Relaxed crystal structures

MnNiSi (F-43m), relaxed in PBE:
{"group": "F-43m", "cell": {"a": 5.454}, "sites": [["Ni", "4c", 0.25, 0.25, 0.25], ["Mn", "4a", 0, 0, 0], ["Si", "4b", 0.5, 0.5, 0.5]]}

MnFeCo4Si2 (P4/mmm), relaxed in PBE:
{"group": "P4/mmm", "cell": {"a": 3.978, "c": 5.651}, "sites": [["Mn", "1a", 0, 0, 0], ["Fe", "1d", 0.5, 0.5, 0.5], ["Si", "1b", 0, 0, 0.5], ["Si", "1c", 0.5, 0.5, 0], ["Co", "4i", 0, 0.5, 0.254]]}
